Relaxed structures from a DFT study of interstitial B at the coincidence interface of RuAl(110) with Ta-terminated WC-type TaN(0001)

They can include metastable forms and reference structures, such as a clean host or a free molecule. Learned potentials proposed many of the starting structures, and made any amorphous part.

A periodic cell (Al72BN60Ru72Ta80), relaxed in r2SCAN with the first 64 atoms held:
285
Lattice="5.9655 8.4365 0 -11.931 8.4365 0 0.6049 -0.4314 24.0188" pbc="T T T"
Ru -0.198 3.877 0.05
Ru 2.674 3.873 0.046
Ru -9.371 7.977 0.029
Ru 2.785 8.096 0.05
Ru 5.657 8.091 0.046
Ru -6.388 12.195 0.029
Ru -3.021 3.96 0.136
Ru -6.536 7.944 0.085
Ru -0.039 8.178 0.136
Ru -3.553 12.163 0.085
Al -7.869 5.762 0.229
Al -4.887 9.981 0.229
Al 1.196 1.733 0.281
Al -4.742 5.963 0.293
Al 4.179 5.951 0.281
Al -1.648 6.105 0.28
Al -1.759 10.181 0.293
Al 1.334 10.323 0.28
Al -1.744 1.773 0.514
Al 1.239 5.992 0.514
Al -7.832 10.123 0.498
Al -4.849 14.341 0.498
N -7.121 5.087 20.329
N -4.138 9.305 20.329
N 0.288 2.91 20.411
N 2.993 4.179 20.408
N -2.124 4.574 20.388
N 0.577 5.854 20.417
N -4.454 6.329 20.361
N -9.497 6.762 20.38
N 3.271 7.128 20.411
N -1.829 7.568 20.38
N -6.803 8.029 20.374
N 5.976 8.397 20.408
N 0.858 8.792 20.388
N -9.223 9.69 20.395
N 3.56 10.072 20.417
N -1.472 10.547 20.361
N -6.514 10.981 20.38
N 1.154 11.786 20.38
N -3.82 12.247 20.374
N -6.24 13.908 20.395
Ta -5.48 4.962 21.841
Ta -7.744 6.663 21.811
Ta -5.074 7.925 21.828
Ta -2.498 9.18 21.841
Ta -4.761 10.881 21.811
Ta -2.091 12.143 21.828
Ta -0.699 1.495 21.908
Ta 2.005 2.802 21.868
Ta -3.192 3.158 21.86
Ta -0.463 4.375 21.855
Ta 2.284 5.713 21.908
Ta -2.798 6.119 21.855
Ta 4.987 7.02 21.868
Ta -0.21 7.376 21.86
Ta -10.173 8.265 21.854
Ta 2.52 8.593 21.855
Ta -7.499 9.578 21.879
Ta 0.185 10.337 21.855
Ta -7.19 12.484 21.854
Ta -4.517 13.796 21.879
Ru -2.602 7.623 24.012
Ru 0.381 11.841 24.012
Al -4.752 3.885 2.283
Ru -6.292 5.938 2.278
Ru -3.253 5.979 2.314
Al -10.764 8.021 2.33
Al -4.786 8.027 2.264
Al -1.769 8.103 2.283
Ru -6.271 10.121 2.333
Ru -3.308 10.157 2.278
Ru -0.272 10.195 2.313
Al -7.78 12.239 2.329
Al -1.803 12.246 2.265
Ru -3.288 14.34 2.335
Ru -0.252 1.743 2.404
Al -1.729 3.868 2.384
Al 1.202 3.883 2.351
Ru -0.296 5.994 2.381
Ru 2.732 5.961 2.405
Al -7.827 8.034 2.359
Al 1.254 8.085 2.385
Al 4.185 8.101 2.353
Ru -9.315 10.167 2.384
Ru 2.686 10.212 2.377
Al -4.844 12.253 2.358
Ru -6.333 14.385 2.387
Ru -3.294 3.861 4.436
Ru 2.678 3.851 4.449
Al -7.768 5.942 4.443
Al -4.788 5.953 4.424
Ru -6.27 8.047 4.407
Ru -9.279 8.051 4.433
Ru -3.289 8.062 4.406
Ru -0.31 8.076 4.442
Al -4.782 10.159 4.441
Al -1.802 10.172 4.426
Ru -6.295 12.271 4.433
Ru -3.288 12.265 4.408
Ru -0.311 12.283 4.405
Al 1.177 1.748 4.52
Al -1.793 1.756 4.492
Ru -0.305 3.872 4.47
Al -1.805 5.969 4.49
Al 1.194 5.974 4.5
Al 4.159 5.966 4.532
Ru 2.677 8.086 4.47
Ru 5.659 8.068 4.454
Al -7.768 10.157 4.455
Al 1.168 10.188 4.477
Al -4.787 14.375 4.459
Al -4.798 3.847 6.537
Al 1.185 3.863 6.547
Ru -6.295 5.943 6.545
Al -7.779 8.059 6.491
Al -4.796 8.054 6.523
Al -1.81 8.059 6.546
Ru -3.308 10.159 6.546
Al -7.768 12.297 6.548
Al -4.791 12.277 6.49
Al -1.814 12.271 6.524
Ru -0.322 1.762 6.585
Al -1.825 3.865 6.576
Ru -3.315 5.956 6.571
Ru -0.313 5.976 6.602
Ru 2.66 5.978 6.61
Al -10.749 8.076 6.553
Al 1.163 8.081 6.587
Al 4.155 8.085 6.556
Ru -9.246 10.184 6.565
Ru -6.28 10.165 6.552
Ru -0.328 10.17 6.579
Ru 2.645 10.191 6.577
Ru -6.264 14.404 6.578
Ru -3.299 14.384 6.559
Al -1.875 1.786 8.631
Al 1.223 1.751 8.619
Al -4.87 5.939 8.632
Ru -9.229 8.062 8.642
Ru -6.351 8.053 8.621
Al -1.882 10.151 8.64
Ru -6.241 12.277 8.633
Ru -3.364 12.271 8.627
Ru -3.343 3.867 8.722
Ru -0.295 3.926 8.67
Ru 2.66 3.877 8.67
Al -7.793 5.913 8.67
Al -1.831 5.955 8.72
Al 1.196 6.015 8.748
Al 4.215 5.974 8.654
Ru -3.314 8.025 8.667
Ru -0.345 8.073 8.737
Ru 2.676 8.09 8.704
Ru 5.634 8.114 8.664
Al -4.809 10.134 8.665
Al -7.755 10.201 8.651
Al 1.164 10.155 8.733
Ru -0.328 12.236 8.662
Al -4.777 14.418 8.674
Al -10.751 8.016 10.543
Al -4.884 8.04 10.508
Al -1.885 12.238 10.51
Al -7.747 12.323 10.539
Ru -0.311 1.987 10.668
Al -1.858 3.998 10.727
Al -7.77 8.056 10.742
Al 1.205 8.118 10.736
Al 4.254 8.202 10.74
Al -4.785 12.27 10.737
Al -4.905 3.663 10.776
Al 1.302 4.022 10.756
Al -1.925 7.888 10.776
Ru -3.601 5.884 10.925
Ru 2.903 6.08 10.901
Ru -0.6 10.074 10.93
Ru -9.228 10.198 10.914
Ru -6.405 5.868 10.99
Ru -0.236 5.971 11.034
Ru -3.431 10.088 10.992
Ru -6.314 10.199 10.976
Ru 2.767 10.201 11.032
Ru -6.203 14.394 10.994
Ru -3.304 14.4 10.991
B 0.988 1.23 11.892
Ta -0.797 1.445 13.198
Ta -3.081 3.268 13.206
Ta -0.408 4.437 13.205
Ta -5.345 4.969 13.225
Ta 2.194 5.702 13.219
Ta -2.678 6.226 13.198
Ta -7.749 6.563 13.186
Ta 4.91 6.9 13.205
Ta -0.106 7.486 13.208
Ta -5.099 7.896 13.15
Ta -10.146 8.185 13.227
Ta 2.577 8.647 13.199
Ta -2.364 9.19 13.223
Ta -7.518 9.564 13.187
Ta 0.309 10.44 13.204
Ta -4.798 10.791 13.184
Ta -2.111 12.104 13.152
Ta -7.249 12.474 13.166
Ta -4.553 13.752 13.183
Ta 1.996 2.788 13.257
N -6.817 8.009 14.642
N -6.54 10.937 14.646
N -3.841 12.219 14.643
N 0.285 2.886 14.672
N -4.725 3.386 14.709
N 2.979 4.18 14.68
N -2.058 4.626 14.689
N -7.094 5.07 14.658
N 0.563 5.876 14.681
N -4.403 6.338 14.654
N 3.255 7.104 14.681
N -1.745 7.608 14.708
N 5.973 8.377 14.654
N 0.925 8.847 14.689
N -4.116 9.294 14.653
N -9.236 9.664 14.666
N 3.555 10.089 14.675
N -1.421 10.553 14.657
N -6.26 13.884 14.656
N -3.548 15.114 14.675
Ta -0.692 1.501 16.093
Ta 1.991 2.774 16.104
Ta -3.06 3.214 16.099
Ta -0.389 4.46 16.099
Ta -5.432 4.92 16.088
Ta 2.285 5.725 16.106
Ta -2.752 6.181 16.092
Ta -7.822 6.599 16.073
Ta 4.975 6.995 16.089
Ta -0.08 7.435 16.101
Ta -5.133 7.877 16.058
Ta -10.229 8.259 16.085
Ta 2.594 8.68 16.098
Ta -2.453 9.14 16.088
Ta -7.536 9.542 16.079
Ta 0.232 10.399 16.093
Ta -4.844 10.821 16.069
Ta -2.15 12.091 16.059
Ta -7.249 12.484 16.075
Ta -4.555 13.753 16.079
N 0.3 2.908 17.541
N -4.754 3.358 17.531
N 2.991 4.187 17.54
N -2.076 4.611 17.536
N -7.133 5.056 17.507
N 0.602 5.867 17.543
N -4.449 6.326 17.516
N 3.283 7.13 17.542
N -1.773 7.577 17.531
N -6.83 8.015 17.51
N 5.974 8.404 17.534
N 0.906 8.83 17.537
N -4.152 9.276 17.506
N -9.229 9.676 17.53
N 3.589 10.085 17.539
N -1.467 10.544 17.516
N -6.545 10.954 17.516
N -3.848 12.23 17.51
N -6.248 13.895 17.526
N -3.561 15.167 17.52
Ta -7.827 6.614 18.943
Ta -5.141 7.879 18.944
Ta -4.845 10.833 18.942
Ta -2.158 12.097 18.944
Ta -0.698 1.505 18.996
Ta 1.995 2.781 18.981
Ta -3.084 3.193 18.977
Ta -0.402 4.459 18.983
Ta -5.447 4.917 18.955
Ta 2.284 5.724 18.999
Ta -2.776 6.161 18.966
Ta 4.978 7 18.977
Ta -0.103 7.412 18.977
Ta -10.225 8.282 18.97
Ta 2.581 8.678 18.982
Ta -2.465 9.136 18.955
Ta -7.53 9.561 18.972
Ta 0.207 10.379 18.967
Ta -7.242 12.501 18.968
Ta -4.548 13.778 18.972

A periodic cell (Al72BN60Ru72Ta80), relaxed in r2SCAN with the first 64 atoms held:
285
Lattice="5.9655 8.4365 0 -11.931 8.4365 0 0.6049 -0.4314 24.0188" pbc="T T T"
Ru -0.198 3.877 0.05
Ru 2.674 3.873 0.046
Ru -9.371 7.977 0.029
Ru 2.785 8.096 0.05
Ru 5.657 8.091 0.046
Ru -6.388 12.195 0.029
Ru -3.021 3.96 0.136
Ru -6.536 7.944 0.085
Ru -0.039 8.178 0.136
Ru -3.553 12.163 0.085
Al -7.869 5.762 0.229
Al -4.887 9.981 0.229
Al 1.196 1.733 0.281
Al -4.742 5.963 0.293
Al 4.179 5.951 0.281
Al -1.648 6.105 0.28
Al -1.759 10.181 0.293
Al 1.334 10.323 0.28
Al -1.744 1.773 0.514
Al 1.239 5.992 0.514
Al -7.832 10.123 0.498
Al -4.849 14.341 0.498
N -7.121 5.087 20.329
N -4.138 9.305 20.329
N 0.288 2.91 20.411
N 2.993 4.179 20.408
N -2.124 4.574 20.388
N 0.577 5.854 20.417
N -4.454 6.329 20.361
N -9.497 6.762 20.38
N 3.271 7.128 20.411
N -1.829 7.568 20.38
N -6.803 8.029 20.374
N 5.976 8.397 20.408
N 0.858 8.792 20.388
N -9.223 9.69 20.395
N 3.56 10.072 20.417
N -1.472 10.547 20.361
N -6.514 10.981 20.38
N 1.154 11.786 20.38
N -3.82 12.247 20.374
N -6.24 13.908 20.395
Ta -5.48 4.962 21.841
Ta -7.744 6.663 21.811
Ta -5.074 7.925 21.828
Ta -2.498 9.18 21.841
Ta -4.761 10.881 21.811
Ta -2.091 12.143 21.828
Ta -0.699 1.495 21.908
Ta 2.005 2.802 21.868
Ta -3.192 3.158 21.86
Ta -0.463 4.375 21.855
Ta 2.284 5.713 21.908
Ta -2.798 6.119 21.855
Ta 4.987 7.02 21.868
Ta -0.21 7.376 21.86
Ta -10.173 8.265 21.854
Ta 2.52 8.593 21.855
Ta -7.499 9.578 21.879
Ta 0.185 10.337 21.855
Ta -7.19 12.484 21.854
Ta -4.517 13.796 21.879
Ru -2.602 7.623 24.012
Ru 0.381 11.841 24.012
Al -4.747 3.882 2.288
Ru -6.287 5.934 2.281
Ru -3.248 5.973 2.319
Al -10.755 8.017 2.333
Al -4.779 8.023 2.266
Al -1.766 8.1 2.291
Al 4.181 8.097 2.344
Ru -6.267 10.115 2.336
Ru -3.304 10.152 2.282
Ru -0.265 10.192 2.318
Al -7.777 12.235 2.332
Al -1.796 12.241 2.268
Ru -3.284 14.333 2.335
Ru -0.249 1.738 2.406
Al -1.725 3.863 2.387
Al 1.204 3.879 2.353
Ru -0.294 5.99 2.382
Ru 2.733 5.956 2.406
Al -7.822 8.029 2.36
Al 1.258 8.082 2.383
Ru -9.312 10.163 2.388
Ru 2.689 10.21 2.381
Al -4.84 12.248 2.361
Ru -6.33 14.381 2.387
Ru -3.279 3.857 4.448
Al -7.757 5.933 4.447
Al -4.778 5.945 4.43
Ru -9.264 8.043 4.436
Ru -6.258 8.038 4.41
Ru -3.288 8.055 4.417
Ru -0.294 8.074 4.443
Ru 5.652 8.059 4.436
Al -4.777 10.152 4.449
Al -1.794 10.163 4.432
Ru -6.288 12.261 4.436
Ru -3.278 12.256 4.41
Ru -0.299 12.274 4.413
Al -1.79 1.749 4.503
Al 1.178 1.736 4.529
Ru 2.68 3.839 4.454
Ru -0.298 3.861 4.476
Al -1.792 5.966 4.498
Al 1.198 5.964 4.505
Al 4.159 5.953 4.531
Ru 2.682 8.079 4.471
Al -7.761 10.148 4.46
Al 1.192 10.184 4.498
Al -4.781 14.368 4.457
Al -4.774 3.834 6.548
Al -7.73 8.044 6.504
Al -10.783 8.065 6.499
Al -1.781 8.051 6.533
Al 4.162 8.068 6.548
Al -7.765 12.281 6.548
Al -4.775 12.261 6.492
Al -1.805 12.261 6.532
Ru -0.323 1.755 6.608
Al -1.807 3.86 6.596
Al 1.19 3.851 6.562
Ru -6.279 5.926 6.553
Ru -3.298 5.951 6.583
Ru -0.297 5.96 6.617
Ru 2.666 5.968 6.613
Al -4.811 8.043 6.553
Al 1.179 8.076 6.594
Ru -3.296 10.142 6.552
Ru -9.243 10.166 6.572
Ru -6.275 10.154 6.563
Ru -0.31 10.169 6.587
Ru 2.683 10.18 6.619
Ru -6.261 14.38 6.574
Ru -3.295 14.375 6.556
Ru -9.283 8.047 8.541
Al 1.224 1.765 8.647
Al -4.843 5.938 8.646
Ru -3.268 8.013 8.643
Ru 5.637 8.092 8.644
Al -1.854 10.155 8.643
Ru -6.226 12.248 8.628
Ru -3.348 12.26 8.638
Ru -3.316 3.837 8.738
Ru -0.282 3.876 8.713
Ru 2.677 3.875 8.67
Al -7.787 5.911 8.656
Al -1.803 5.919 8.738
Al 4.225 5.956 8.653
Ru -6.346 8.04 8.716
Ru -0.33 8.057 8.735
Ru 2.701 8.09 8.712
Al -4.793 10.11 8.665
Al 1.174 10.144 8.744
Al -7.76 10.184 8.667
Ru -0.301 12.246 8.676
Al -4.79 14.39 8.672
Al -1.785 1.782 8.756
Al 1.204 5.997 8.756
Al -4.685 8.014 10.532
Al -10.784 8.091 10.514
Al -7.714 12.307 10.524
Al -1.851 12.255 10.516
Al -8.177 8.073 10.635
Al -1.77 3.857 10.737
Al 1.209 8.083 10.735
Al -4.813 12.257 10.739
Al -4.89 3.652 10.79
Al 1.3 4.017 10.764
Al -1.889 7.877 10.782
Al 4.288 8.215 10.759
Ru -0.065 1.861 10.906
Ru -3.528 5.812 10.927
Ru 2.927 6.073 10.911
Ru -0.571 10.064 10.93
Ru -6.387 5.953 10.996
Ru -0.246 5.954 11.034
Ru -6.284 10.092 10.975
Ru -3.393 10.131 10.98
Ru 2.74 10.168 11.041
Ru -9.198 10.27 10.958
Ru -3.336 14.349 10.955
Ru -6.189 14.409 10.978
B -6.478 8.012 11.694
Ta -10.261 8.254 13.148
Ta -2.105 12.137 13.146
Ta -7.259 12.449 13.142
Ta -0.804 1.466 13.209
Ta 1.922 2.693 13.207
Ta -3.086 3.263 13.213
Ta -0.409 4.423 13.211
Ta -5.338 4.965 13.232
Ta 2.182 5.681 13.21
Ta -2.638 6.208 13.213
Ta -7.769 6.642 13.172
Ta 4.903 6.902 13.202
Ta -0.096 7.483 13.21
Ta -4.975 7.883 13.21
Ta 2.574 8.641 13.206
Ta -2.334 9.208 13.222
Ta -7.537 9.505 13.18
Ta 0.311 10.444 13.21
Ta -4.783 10.814 13.19
Ta -4.559 13.779 13.172
N 2.967 4.161 14.647
N -7.094 5.093 14.642
N 5.949 8.385 14.649
N -9.251 9.666 14.644
N -6.54 10.928 14.631
N -3.841 12.236 14.632
N -6.272 13.882 14.642
N -3.562 15.156 14.631
N 0.263 2.88 14.682
N -4.725 3.394 14.711
N -2.059 4.624 14.701
N 0.564 5.866 14.687
N -4.4 6.327 14.681
N 3.247 7.096 14.678
N -1.734 7.612 14.712
N -6.824 8.012 14.663
N 0.923 8.848 14.695
N -4.101 9.311 14.673
N 3.544 10.085 14.686
N -1.418 10.567 14.659
Ta -0.702 1.499 16.099
Ta 1.985 2.772 16.087
Ta -3.064 3.215 16.105
Ta -0.392 4.458 16.104
Ta -5.436 4.927 16.09
Ta 2.282 5.716 16.098
Ta -2.75 6.182 16.101
Ta -7.831 6.61 16.064
Ta 4.966 6.99 16.085
Ta -0.079 7.434 16.104
Ta -5.13 7.881 16.076
Ta -10.239 8.264 16.059
Ta 2.589 8.678 16.102
Ta -2.448 9.148 16.091
Ta -7.543 9.544 16.072
Ta 0.23 10.403 16.096
Ta -4.846 10.829 16.066
Ta -2.153 12.105 16.053
Ta -7.255 12.479 16.058
Ta -4.56 13.764 16.066
N 0.298 2.908 17.542
N -4.757 3.361 17.534
N 2.99 4.183 17.531
N -2.078 4.611 17.541
N -7.136 5.062 17.505
N 0.602 5.865 17.544
N -4.45 6.328 17.523
N -9.532 6.738 17.509
N 3.281 7.127 17.541
N -1.772 7.58 17.534
N -6.835 8.018 17.51
N 5.972 8.401 17.531
N 0.904 8.831 17.539
N -4.15 9.283 17.51
N -9.234 9.675 17.521
N 3.584 10.084 17.544
N -1.468 10.551 17.516
N -6.547 10.957 17.51
N -3.851 12.237 17.505
N -6.251 13.893 17.518
Ta -7.83 6.616 18.94
Ta -5.142 7.882 18.947
Ta -4.846 10.835 18.941
Ta -2.16 12.1 18.942
Ta -0.699 1.504 18.996
Ta 1.994 2.78 18.976
Ta -3.086 3.194 18.979
Ta -0.402 4.458 18.984
Ta -5.449 4.919 18.956
Ta 2.284 5.723 18.996
Ta -2.776 6.162 18.969
Ta 4.977 6.999 18.975
Ta -0.102 7.412 18.979
Ta -10.227 8.282 18.963
Ta 2.58 8.677 18.983
Ta -2.465 9.138 18.956
Ta -7.533 9.562 18.969
Ta 0.206 10.381 18.968
Ta -7.244 12.501 18.963
Ta -4.55 13.78 18.966

A periodic cell (Al72BN60Ru72Ta80), relaxed in r2SCAN with the first 64 atoms held:
285
Lattice="5.9655 8.4365 0 -11.931 8.4365 0 0.6049 -0.4314 24.0188" pbc="T T T"
Ru -0.198 3.877 0.05
Ru 2.674 3.873 0.046
Ru -9.371 7.977 0.029
Ru 2.785 8.096 0.05
Ru 5.657 8.091 0.046
Ru -6.388 12.195 0.029
Ru -3.021 3.96 0.136
Ru -6.536 7.944 0.085
Ru -0.039 8.178 0.136
Ru -3.553 12.163 0.085
Al -7.869 5.762 0.229
Al -4.887 9.981 0.229
Al 1.196 1.733 0.281
Al -4.742 5.963 0.293
Al 4.179 5.951 0.281
Al -1.648 6.105 0.28
Al -1.759 10.181 0.293
Al 1.334 10.323 0.28
Al -1.744 1.773 0.514
Al 1.239 5.992 0.514
Al -7.832 10.123 0.498
Al -4.849 14.341 0.498
N -7.121 5.087 20.329
N -4.138 9.305 20.329
N 0.288 2.91 20.411
N 2.993 4.179 20.408
N -2.124 4.574 20.388
N 0.577 5.854 20.417
N -4.454 6.329 20.361
N -9.497 6.762 20.38
N 3.271 7.128 20.411
N -1.829 7.568 20.38
N -6.803 8.029 20.374
N 5.976 8.397 20.408
N 0.858 8.792 20.388
N -9.223 9.69 20.395
N 3.56 10.072 20.417
N -1.472 10.547 20.361
N -6.514 10.981 20.38
N 1.154 11.786 20.38
N -3.82 12.247 20.374
N -6.24 13.908 20.395
Ta -5.48 4.962 21.841
Ta -7.744 6.663 21.811
Ta -5.074 7.925 21.828
Ta -2.498 9.18 21.841
Ta -4.761 10.881 21.811
Ta -2.091 12.143 21.828
Ta -0.699 1.495 21.908
Ta 2.005 2.802 21.868
Ta -3.192 3.158 21.86
Ta -0.463 4.375 21.855
Ta 2.284 5.713 21.908
Ta -2.798 6.119 21.855
Ta 4.987 7.02 21.868
Ta -0.21 7.376 21.86
Ta -10.173 8.265 21.854
Ta 2.52 8.593 21.855
Ta -7.499 9.578 21.879
Ta 0.185 10.337 21.855
Ta -7.19 12.484 21.854
Ta -4.517 13.796 21.879
Ru -2.602 7.623 24.012
Ru 0.381 11.841 24.012
Al -4.731 3.879 2.281
Al 1.225 3.875 2.349
Ru -6.274 5.93 2.277
Ru -3.233 5.97 2.312
Al -10.744 8.013 2.332
Al -4.766 8.021 2.264
Al -1.748 8.097 2.284
Al 4.206 8.094 2.349
Ru -6.254 10.113 2.333
Ru -3.29 10.149 2.28
Ru -0.251 10.188 2.313
Al -7.76 12.23 2.331
Al -1.786 12.239 2.262
Ru -3.272 14.332 2.332
Ru -0.233 1.732 2.403
Al -1.704 3.858 2.38
Ru -0.278 5.985 2.378
Ru 2.753 5.952 2.4
Al -7.806 8.027 2.36
Al 1.278 8.076 2.382
Ru -9.298 10.157 2.388
Ru 2.703 10.203 2.382
Al -4.823 12.245 2.36
Ru -6.316 14.376 2.388
Ru -3.248 3.841 4.436
Al -7.731 5.926 4.441
Al -4.751 5.935 4.415
Ru -9.242 8.036 4.433
Ru -6.232 8.031 4.406
Ru -3.255 8.047 4.405
Ru -0.263 8.062 4.437
Al -4.749 10.144 4.444
Al -1.765 10.152 4.425
Ru -3.25 12.248 4.407
Ru -6.259 12.254 4.433
Ru -0.274 12.264 4.398
Al -1.75 1.738 4.5
Al 1.215 1.728 4.529
Ru 2.717 3.83 4.453
Ru -0.26 3.851 4.464
Al 4.193 5.947 4.533
Al -1.763 5.954 4.481
Al 1.244 5.956 4.483
Ru 2.721 8.073 4.471
Ru 5.694 8.051 4.455
Al -7.731 10.14 4.457
Al 1.216 10.172 4.489
Al -4.75 14.358 4.455
Al -4.749 3.816 6.517
Ru -6.233 5.922 6.537
Al -7.717 8.034 6.488
Al -4.741 8.036 6.526
Al -1.751 8.032 6.528
Ru -3.253 10.14 6.545
Al -4.742 12.253 6.487
Al -1.754 12.252 6.52
Ru -0.266 1.731 6.604
Al -1.749 3.837 6.572
Al 1.234 3.831 6.557
Ru -3.26 5.925 6.551
Ru -0.23 5.946 6.57
Ru 2.713 5.954 6.611
Al -10.694 8.057 6.551
Al 1.229 8.061 6.585
Al 4.211 8.056 6.567
Ru -6.233 10.144 6.561
Ru -0.273 10.146 6.575
Ru -9.187 10.163 6.576
Ru 2.724 10.16 6.601
Al -7.711 12.277 6.552
Ru -6.207 14.383 6.575
Ru -3.251 14.364 6.551
Al 1.298 1.731 8.649
Al -7.731 5.902 8.636
Al -4.787 5.925 8.613
Al -1.68 5.915 8.595
Ru -9.144 8.049 8.627
Ru -6.274 8.035 8.636
Al -1.818 10.138 8.635
Ru -6.169 12.267 8.633
Ru -3.292 12.263 8.617
Al -1.727 1.73 8.738
Ru -3.279 3.764 8.675
Ru -0.226 3.834 8.7
Ru 2.728 3.863 8.664
Al 4.279 5.954 8.656
Ru -3.225 7.995 8.652
Ru -0.275 8.049 8.713
Ru 2.742 8.061 8.72
Ru 5.716 8.072 8.666
Al -4.744 10.125 8.659
Al 1.21 10.106 8.736
Al -7.693 10.192 8.689
Ru -0.245 12.223 8.665
Al -4.707 14.408 8.683
Al 1.24 5.97 8.751
Al -10.638 8.066 10.521
Al -4.768 8.098 10.512
Al -1.814 12.219 10.513
Al -7.676 12.311 10.525
Ru -3.185 5.677 10.631
Al -1.663 3.685 10.732
Al 1.22 8.024 10.74
Al -4.709 12.291 10.735
Al -4.857 3.632 10.792
Al 1.343 3.977 10.751
Al -1.848 7.885 10.764
Al -7.692 8.068 10.754
Al 4.336 8.187 10.753
Ru 0.007 1.787 10.903
Ru -6.296 5.848 10.906
Ru 2.965 6.048 10.911
Ru -0.525 10.048 10.91
Ru -0.265 5.898 11.046
Ru -3.349 10.113 10.97
Ru 2.749 10.126 11.032
Ru -9.123 10.197 10.994
Ru -6.237 10.221 10.995
Ru -6.127 14.41 10.992
Ru -3.219 14.426 10.983
B -4.531 6.456 11.82
Ta -0.81 1.476 13.201
Ta 1.912 2.7 13.211
Ta -3.103 3.264 13.211
Ta -0.425 4.427 13.198
Ta 2.168 5.693 13.204
Ta -2.783 6.247 13.203
Ta -7.817 6.604 13.213
Ta 4.901 6.912 13.21
Ta -0.138 7.491 13.208
Ta -5.201 7.965 13.212
Ta -10.262 8.257 13.153
Ta 2.566 8.642 13.2
Ta -2.398 9.199 13.219
Ta -7.57 9.575 13.188
Ta 0.287 10.428 13.208
Ta -4.809 10.842 13.181
Ta -2.149 12.111 13.153
Ta -7.272 12.481 13.154
Ta -4.562 13.779 13.185
Ta -5.404 4.962 13.277
N 2.951 4.177 14.649
N 5.935 8.393 14.65
N -6.564 10.951 14.642
N -3.864 12.24 14.649
N -3.578 15.162 14.648
N 0.248 2.888 14.676
N -4.744 3.382 14.72
N -2.088 4.644 14.677
N -7.13 5.079 14.672
N 0.538 5.874 14.674
N -4.454 6.351 14.706
N 3.234 7.103 14.677
N -1.769 7.609 14.698
N -6.882 8.017 14.679
N 0.9 8.841 14.688
N -4.144 9.312 14.665
N -9.271 9.677 14.655
N 3.528 10.089 14.679
N -1.444 10.557 14.653
N -6.281 13.892 14.651
Ta -0.717 1.506 16.096
Ta 1.967 2.781 16.088
Ta -3.081 3.219 16.101
Ta -0.413 4.466 16.096
Ta -5.455 4.927 16.108
Ta 2.265 5.724 16.096
Ta -2.775 6.186 16.095
Ta -7.852 6.612 16.082
Ta 4.953 6.997 16.088
Ta -0.1 7.434 16.098
Ta -5.161 7.888 16.085
Ta -10.256 8.271 16.068
Ta 2.573 8.68 16.098
Ta -2.473 9.145 16.086
Ta -7.564 9.554 16.08
Ta 0.212 10.4 16.095
Ta -4.865 10.834 16.071
Ta -2.171 12.101 16.061
Ta -7.271 12.49 16.065
Ta -4.574 13.77 16.076
N 0.285 2.914 17.54
N 2.977 4.19 17.533
N -2.092 4.616 17.537
N -7.152 5.062 17.516
N 0.589 5.869 17.54
N -4.463 6.331 17.527
N 3.269 7.13 17.54
N -1.787 7.58 17.531
N -6.851 8.023 17.52
N 5.959 8.408 17.533
N 0.892 8.831 17.537
N -4.165 9.285 17.512
N -9.248 9.682 17.525
N 3.572 10.088 17.541
N -1.482 10.547 17.516
N -6.561 10.962 17.515
N 1.197 11.795 17.537
N -3.863 12.239 17.51
N -6.262 13.899 17.524
N -3.58 15.178 17.518
Ta -7.837 6.618 18.947
Ta -4.853 10.837 18.943
Ta -2.166 12.099 18.945
Ta -0.706 1.507 18.995
Ta 1.986 2.784 18.977
Ta -3.092 3.195 18.978
Ta -0.409 4.461 18.981
Ta -5.454 4.919 18.96
Ta 2.277 5.725 18.995
Ta -2.782 6.163 18.968
Ta 4.97 7.001 18.976
Ta -0.11 7.413 18.976
Ta -5.149 7.883 18.951
Ta -10.234 8.285 18.966
Ta 2.574 8.678 18.982
Ta -2.471 9.138 18.954
Ta -7.54 9.565 18.973
Ta 0.2 10.38 18.967
Ta -7.251 12.504 18.965
Ta -4.557 13.782 18.971
